Relaxed point defects in GeCuPS (Pca21)

Each is one defect in a periodic cell, named by the atoms that it adds and removes. Nearby atoms may have rearranged, and its site needn't be the most stable one. Unless it was free, the lattice is the bulk crystal's, which may come from another functional.

Ge in place of one S atom (Cu16Ge17P16S15, charge -1, atomic moments summing to 0.6 μB), relaxed in r2SCAN:
64
Lattice="6.4961 -7.4935 0 -6.4961 -7.4935 0 0 0 -12.3085" pbc="T T T"
Ge 4.935 -8.463 -12.277
Ge -1.554 -8.448 -12.265
Ge -4.798 -6.525 -12.291
Ge 1.704 -6.547 -12.257
Cu -1.671 -12.253 -12.152
Cu -1.652 -4.738 -12.193
Cu 1.614 -2.776 -12.181
Ge 1.717 -10.532 -10.024
S -1.661 -12.132 -9.857
P -1.681 -8.508 -9.922
P 4.849 -8.52 -9.925
P -4.94 -6.408 -9.936
P 1.533 -6.448 -9.919
S -1.657 -4.673 -9.908
S 1.574 -2.911 -9.904
Ge 0.61 -8.559 -9.288
Ge 0.633 -0.983 -9.276
Ge -2.714 -6.526 -9.239
Ge 3.778 -6.519 -9.245
Cu -2.771 -10.264 -9.109
Cu 0.469 -4.713 -9.102
Cu 0.448 -12.244 -9.025
Cu 3.909 -10.311 -9.032
P 0.514 -8.502 -6.879
P -2.737 -6.444 -6.86
P 3.756 -6.439 -6.867
P 0.531 -1.029 -6.894
S 0.551 -12.119 -6.751
S -2.682 -10.325 -6.792
S 3.799 -10.33 -6.767
S 0.548 -4.609 -6.807
Ge 4.796 -8.418 -6.163
Ge 1.495 -6.523 -6.157
Ge -1.702 -8.424 -6.141
Ge -4.983 -6.54 -6.148
Cu -1.625 -12.214 -6.019
Cu 1.608 -10.229 -6.001
Cu -1.622 -4.721 -6.024
Cu 1.631 -2.752 -6.026
P -1.587 -8.518 -3.787
P 4.923 -8.512 -3.815
P -4.827 -6.445 -3.798
P 1.673 -6.42 -3.808
S -1.55 -12.13 -3.72
S 1.704 -10.295 -3.715
S -1.54 -4.635 -3.73
S 1.695 -2.836 -3.727
Ge -0.561 -14.017 -3.068
Ge -3.816 -8.439 -3.063
Ge 2.713 -8.392 -3.075
Ge -0.551 -6.525 -3.071
Cu -3.716 -4.711 -3.026
Cu 2.78 -4.711 -2.954
Cu -0.48 -2.749 -2.956
Cu -0.477 -10.249 -2.95
P -0.548 -13.96 -0.689
P -3.794 -8.525 -0.689
P 2.695 -8.537 -0.702
P -0.529 -6.469 -0.696
S -3.807 -4.664 -0.717
S -0.614 -10.359 -0.642
S 2.669 -4.65 -0.647
S -0.576 -2.849 -0.647
Cu 1.585 -10.297 -0.016

Ge in place of one P atom (Cu16Ge17P15S16, charge -1), relaxed in r2SCAN:
64
Lattice="6.4961 -7.4935 0 -6.4961 -7.4935 0 0 0 -12.3085" pbc="T T T"
Ge -1.522 -8.475 -12.302
Ge 4.958 -8.462 -12.291
Ge -4.789 -6.556 -12.304
Ge 1.71 -6.552 -12.301
Cu -1.644 -12.237 -12.177
Cu 1.615 -10.264 -12.181
Cu -1.639 -4.745 -12.204
Cu 1.615 -2.768 -12.182
P -1.689 -8.531 -9.969
P -4.918 -6.46 -9.966
S -1.701 -12.138 -9.885
S 1.559 -10.345 -9.891
P 4.811 -8.534 -9.943
P 1.565 -6.47 -9.947
S -1.674 -4.646 -9.927
S 1.547 -2.842 -9.89
Ge 0.541 -8.475 -9.228
Ge -2.688 -6.527 -9.219
Ge 3.796 -6.529 -9.228
Ge 0.554 -0.959 -9.223
Cu 0.476 -12.228 -9.112
Cu -2.777 -10.262 -9.104
Cu 3.741 -10.29 -9.119
Cu 0.476 -4.732 -9.117
P 0.531 -8.562 -6.854
P 3.771 -6.446 -6.852
S 0.529 -12.129 -6.8
S -2.675 -10.381 -6.799
S 3.826 -10.367 -6.807
Ge -2.638 -6.306 -6.803
S 0.626 -4.626 -6.812
P 0.507 -1.034 -6.847
Ge -1.739 -8.442 -6.175
Ge 4.759 -8.449 -6.173
Ge 1.526 -6.559 -6.166
Ge -4.956 -6.536 -6.166
Cu -1.616 -12.232 -6.016
Cu 1.648 -10.282 -6.04
Cu 1.653 -2.744 -6.03
Cu -1.447 -4.538 -5.903
P -1.566 -8.554 -3.81
P 4.908 -8.543 -3.811
P -4.857 -6.477 -3.804
P 1.678 -6.469 -3.809
S -1.558 -12.156 -3.723
S 1.684 -10.366 -3.744
S -1.554 -4.659 -3.656
S 1.685 -2.858 -3.736
Ge -0.57 -14.045 -3.069
Ge -3.801 -8.461 -3.099
Ge 2.679 -8.478 -3.094
Ge -0.547 -6.563 -3.077
Cu -0.479 -10.276 -2.955
Cu -3.751 -4.755 -2.963
Cu 2.767 -4.736 -2.962
Cu -0.476 -2.762 -2.953
P -0.54 -13.963 -0.699
S -0.563 -10.37 -0.653
P -3.77 -8.542 -0.721
P 2.718 -8.541 -0.713
P -0.528 -6.473 -0.704
S -0.567 -2.853 -0.652
S -3.826 -4.645 -0.649
S 2.675 -4.643 -0.646

Ge in place of one Cu atom (Cu15Ge17P16S16, charge +3), relaxed in r2SCAN:
64
Lattice="6.4961 -7.4935 0 -6.4961 -7.4935 0 0 0 -12.3085" pbc="T T T"
Ge 1.658 -6.461 -12.251
Cu -1.627 -12.249 -12.154
Ge 5.022 -8.488 -12.236
Ge -1.54 -8.343 -12.25
Ge -4.839 -6.64 -12.242
Cu 1.636 -2.77 -12.185
Ge 1.565 -10.298 -12.149
Cu -1.622 -4.697 -12.145
S -1.685 -12.12 -9.879
S 1.55 -10.34 -9.865
P -1.696 -8.539 -9.925
P 4.822 -8.528 -9.913
P -4.919 -6.478 -9.913
P 1.598 -6.399 -9.917
S -1.694 -4.645 -9.876
S 1.56 -2.837 -9.893
Ge 0.515 -8.339 -9.206
Ge -2.688 -6.522 -9.196
Ge 3.834 -6.513 -9.202
Ge 0.56 -0.986 -9.184
Cu 0.471 -12.236 -9.105
Cu -2.78 -10.268 -9.098
Cu 3.734 -10.277 -9.101
Cu 0.471 -4.701 -9.094
P 0.544 -8.535 -6.858
S 0.567 -12.128 -6.818
S -2.695 -10.361 -6.803
S 3.803 -10.356 -6.814
P -2.703 -6.448 -6.834
P 3.8 -6.434 -6.84
S 0.555 -4.631 -6.797
P 0.54 -1.047 -6.824
Ge -1.719 -8.471 -6.171
Ge 4.778 -8.454 -6.169
Ge -4.953 -6.531 -6.155
Ge 1.547 -6.519 -6.172
Cu -1.594 -12.195 -6.02
Cu 1.635 -10.272 -6.04
Cu -1.608 -4.711 -6.021
Cu 1.635 -2.784 -6.017
S 1.671 -10.376 -3.755
P 4.921 -8.555 -3.812
P -1.572 -8.541 -3.814
P -4.826 -6.456 -3.795
P 1.669 -6.439 -3.813
S -1.558 -12.142 -3.724
S -1.565 -4.633 -3.726
S 1.687 -2.867 -3.732
Ge 2.663 -8.474 -3.202
Ge -0.568 -14.038 -3.113
Ge -3.809 -8.47 -3.136
Ge -0.57 -6.528 -3.131
Cu -0.469 -10.284 -2.981
Cu -3.716 -4.708 -2.982
Cu 2.776 -4.726 -2.97
Cu -0.469 -2.775 -2.962
P 2.756 -8.42 -0.759
P -0.547 -13.976 -0.725
S -0.568 -10.348 -0.663
P -3.745 -8.545 -0.743
P -0.545 -6.406 -0.747
S 2.717 -4.638 -0.655
S -0.543 -2.856 -0.662
S -3.817 -4.637 -0.645

Ge in place of one Cu atom (Cu15Ge17P16S16, charge +1), loosely relaxed in r2SCAN:
64
Lattice="6.4961 -7.4935 0 -6.4961 -7.4935 0 0 0 -12.3085" pbc="T T T"
Cu -1.654 -12.207 -12.184
Cu -1.653 -4.703 -12.198
Cu 1.614 -2.761 -12.175
S 1.105 -10.365 -10.101
P -1.74 -8.493 -9.963
P 4.89 -8.468 -10.009
P -4.939 -6.456 -9.967
P 1.545 -6.472 -9.962
S -1.736 -12.161 -9.888
S -1.682 -4.618 -9.896
S 1.563 -2.85 -9.889
Ge 0.458 -8.421 -9.237
Ge -2.733 -6.517 -9.222
Ge 3.765 -6.533 -9.216
Ge 0.607 -0.964 -9.215
Cu 0.41 -12.291 -9.089
Cu -2.769 -10.261 -9.107
Cu 0.483 -4.721 -9.106
Ge 3.414 -10.308 -8.953
P 0.564 -8.562 -6.867
P -2.675 -6.463 -6.852
S 0.61 -12.137 -6.813
S -2.649 -10.377 -6.805
P 3.805 -6.477 -6.847
S 0.624 -4.66 -6.814
P 0.589 -1.052 -6.842
S 3.936 -10.407 -6.476
Ge -1.688 -8.474 -6.16
Ge 4.868 -8.419 -6.087
Ge 1.561 -6.564 -6.144
Ge -4.921 -6.539 -6.143
Cu -1.57 -12.246 -6.032
Cu 1.661 -10.273 -5.997
Cu -1.484 -4.842 -5.951
Cu 1.673 -2.791 -6.017
P -1.559 -8.517 -3.814
P 4.967 -8.496 -3.759
P 1.696 -6.453 -3.797
P -4.793 -6.449 -3.798
S -1.561 -12.132 -3.743
S 1.697 -10.337 -3.712
S -1.537 -4.663 -3.686
S 1.692 -2.845 -3.732
Ge -0.526 -13.98 -3.068
Ge -3.791 -8.458 -3.088
Ge 2.713 -8.449 -3.092
Ge -0.533 -6.539 -3.059
Cu -0.481 -10.257 -3.004
Cu -3.719 -4.716 -2.952
Cu 2.77 -4.715 -2.955
Cu -0.473 -2.768 -2.955
P -0.518 -13.906 -0.705
S -0.641 -10.335 -0.725
P -3.788 -8.526 -0.709
P 2.73 -8.512 -0.719
P -0.528 -6.446 -0.686
S -0.552 -2.852 -0.658
S -3.823 -4.602 -0.642
S 2.672 -4.618 -0.649
Ge 4.99 -8.435 -0.062
Cu 1.551 -10.224 -0.012
Ge -1.548 -8.44 -0.013
Ge -4.775 -6.524 -0.014
Ge 1.717 -6.526 -0.007

Ge in place of one Cu atom (Cu15Ge17P16S16, charge +2, atomic moments summing to 0.7 μB), loosely relaxed in r2SCAN:
64
Lattice="6.4961 -7.4935 0 -6.4961 -7.4935 0 0 0 -12.3085" pbc="T T T"
Ge 5.04 -8.451 -12.271
Ge -1.567 -8.382 -12.278
Ge -4.806 -6.596 -12.274
Ge 1.686 -6.503 -12.278
Cu -1.686 -12.269 -12.15
Cu 1.616 -2.764 -12.17
Ge 1.489 -10.36 -12.138
Cu -1.597 -4.705 -12.14
S -1.686 -12.129 -9.874
P -1.689 -8.53 -9.94
P 4.829 -8.527 -9.937
P -4.921 -6.453 -9.933
P 1.59 -6.439 -9.935
S -1.686 -4.645 -9.871
S 1.564 -2.844 -9.884
S 1.573 -10.335 -9.726
Ge 0.522 -8.382 -9.189
Ge -2.693 -6.523 -9.21
Ge 3.822 -6.524 -9.215
Ge 0.571 -0.972 -9.212
Cu 0.463 -12.236 -9.081
Cu -2.77 -10.262 -9.104
Cu 3.776 -10.27 -9.071
Cu 0.482 -4.72 -9.112
P 3.787 -6.444 -6.851
S 0.561 -12.129 -6.79
S -2.69 -10.357 -6.805
S 3.811 -10.35 -6.783
P 0.53 -8.523 -6.838
P -2.707 -6.441 -6.845
S 0.564 -4.626 -6.812
P 0.546 -1.044 -6.847
Ge -1.729 -8.455 -6.169
Ge 4.793 -8.447 -6.167
Ge -4.955 -6.534 -6.157
Ge 1.538 -6.516 -6.16
Cu -1.609 -12.21 -6.024
Cu 1.629 -10.26 -6.024
Cu -1.598 -4.715 -6.025
Cu 1.636 -2.776 -6.017
P -1.572 -8.513 -3.823
P 4.945 -8.536 -3.82
P -4.818 -6.47 -3.804
P 1.682 -6.435 -3.807
S -1.56 -12.144 -3.733
S 1.685 -10.347 -3.733
S -1.558 -4.634 -3.733
S 1.685 -2.855 -3.728
Ge 2.704 -8.448 -3.168
Ge -0.554 -14.023 -3.095
Ge -3.798 -8.469 -3.103
Ge -0.555 -6.519 -3.106
Cu -0.477 -10.267 -3.025
Cu -3.718 -4.717 -3.017
Cu 2.777 -4.715 -2.961
Cu -0.477 -2.771 -2.957
P 2.806 -8.425 -0.772
P -0.527 -13.937 -0.71
S -0.754 -10.363 -0.736
P -3.773 -8.54 -0.716
P -0.531 -6.437 -0.72
S -3.744 -4.695 -0.695
S 2.665 -4.632 -0.651
S -0.551 -2.852 -0.659
